Relaxed surfaces of NaNCO (R3m)

Miller indices refer to the conventional cell with roughly a = 3.5 Å, c = 15.1 Å. A slab's termination, or an adsorbate's site, needn't be the most stable one. Unless it was free, the lattice is the bulk crystal's, which may come from another functional.

A (01-12) slab (6 C, 6 N, 6 Na and 6 O atoms), relaxed in r2SCAN+rVV10 with the first 8 atoms held:
24
Lattice="3.534 0 0 0 5.4157 0 0 0 29.8996" pbc="T T F"
N 0 3.579 13.08
Na 1.767 2.01 13.543
C 0 4.674 13.525
O 0 0.387 13.985
N 1.767 2.426 15.915
Na 0 0.857 16.378
C 1.767 3.521 16.36
O 1.767 4.65 16.82
N 0 0.535 7.526
C 0 1.657 7.888
Na 1.767 4.437 7.912
O 0 2.822 8.267
N 1.767 4.731 10.33
C 1.767 0.422 10.742
Na 0 3.161 10.665
O 1.767 1.564 11.173
N 0 1.202 18.821
C 0 2.336 19.153
Na 1.767 5.066 19.168
O 0 3.502 19.505
N 1.767 5.291 21.708
C 1.767 1.042 21.915
Na 0 3.744 21.86
O 1.767 2.236 22.122

A (11-20) slab (7 C, 7 N, 7 Na and 7 O atoms), relaxed in r2SCAN+rVV10:
28
Lattice="5.4157 0 0 -2.3061 5.67 0 0 0 25.4219" pbc="T T F"
N 0.382 2.182 7.299
C 1.372 2.796 7.513
Na 3.057 5.61 7.574
O 2.383 3.435 7.738
Na -1.123 2.825 9.126
N -0.647 5.171 9.109
C 0.426 5.653 9.231
O 3.835 0.482 9.347
N 0.565 2.426 10.873
C 1.657 2.878 10.947
Na 0.164 0.045 10.967
O 2.78 3.342 11.021
C 2.866 0.063 12.711
O 3.993 0.522 12.711
Na -0.961 2.902 12.711
N -0.535 5.285 12.711
O 2.78 3.342 14.401
Na 0.164 0.045 14.455
N 0.565 2.426 14.549
C 1.657 2.878 14.475
O 3.835 0.482 16.075
C 0.426 5.653 16.191
Na -1.123 2.825 16.296
N -0.647 5.171 16.313
O 2.383 3.435 17.684
Na 3.057 5.61 17.848
C 1.372 2.796 17.909
N 0.382 2.182 18.123

A (02-21) slab (14 C, 14 N, 14 Na and 14 O atoms), relaxed in r2SCAN+rVV10 with the first 22 atoms held:
56
Lattice="7.068 0 0 -1.767 10.0849 0 0 0 25.4769" pbc="T T F"
N 1.767 6.011 11.092
N 5.301 6.011 11.092
C 1.767 7.187 11.211
C 5.301 7.187 11.211
O 1.767 8.399 11.334
O 5.301 8.399 11.334
Na 0 4.636 11.977
Na 3.534 4.636 11.977
N 1.767 0.813 12.614
N 5.301 0.813 12.614
C 1.767 1.99 12.734
C 5.301 1.99 12.734
O 1.767 3.202 12.857
O 5.301 3.202 12.857
Na 1.767 9.523 13.5
Na 5.301 9.523 13.5
N 0 5.701 14.136
N 3.534 5.701 14.136
C 0 6.877 14.256
C 3.534 6.877 14.256
O 0 8.09 14.379
O 3.534 8.09 14.379
Na 5.34 9.725 7.639
N 0 6.066 7.977
N 3.513 6.133 7.964
C -0.042 7.226 8.2
C 3.571 7.293 8.177
O -0.098 8.425 8.42
O 3.645 8.494 8.386
Na 1.781 4.924 8.959
Na 5.27 4.919 8.961
N 0.012 1.084 9.402
N 3.53 1.129 9.595
C 0.002 2.244 9.643
C 3.529 2.303 9.715
O 3.527 3.523 9.826
O -0.008 3.434 9.879
Na 0.051 9.782 10.403
Na 3.488 9.793 10.393
Na 1.718 4.309 15.036
Na 5.348 4.302 15.036
O 0.002 2.729 15.45
C 0 1.544 15.675
N 3.545 0.392 15.84
C 3.534 1.575 15.821
O 3.524 2.793 15.823
N -0.001 0.375 15.89
Na -0.008 9.002 16.518
Na 3.555 8.983 16.525
O 5.341 7.617 17.242
N 5.287 5.217 17.306
N 1.793 5.271 17.289
C 5.312 6.4 17.279
C 1.77 6.454 17.284
O 1.743 7.672 17.268
Na 3.519 3.946 17.834

A (11-26) slab (8 C, 8 N, 8 Na and 8 O atoms), relaxed in r2SCAN+rVV10 with the first 11 atoms held:
32
Lattice="6.121 0 0 2.0403 6.1364 0 0 0 26.3146" pbc="T T F"
Na 5.101 1.096 11.007
N 3.061 2.141 11.744
O 6.121 5.121 11.682
C 3.061 3.107 12.425
Na 2.04 0.078 12.452
O 3.061 4.104 13.126
N 6.121 1.123 13.188
C 6.121 2.09 13.869
Na 7.141 5.197 13.896
N 3.061 0.105 14.633
O 6.121 3.086 14.571
N 5.925 5.242 7.564
C 4.013 0.11 8.16
Na 4.935 3.291 8.18
O 4.14 1.17 8.784
N 2.958 4.169 9.056
Na 2.063 2.097 9.569
C 3.012 5.179 9.656
O 1.025 0.093 10.29
N 6.13 3.135 10.33
C 6.126 4.114 10.989
C 3.055 1.085 15.292
Na 4.1 4.166 15.279
O 3.054 2.101 15.971
N 2.08 5.123 16.16
Na 7.112 3.136 16.634
C 0.083 0.036 16.705
O 6.235 1.114 17.259
N 5.12 4.063 17.643
Na 4.248 1.985 17.987
C 5.191 5.152 18.117
O 3.225 0.117 18.595
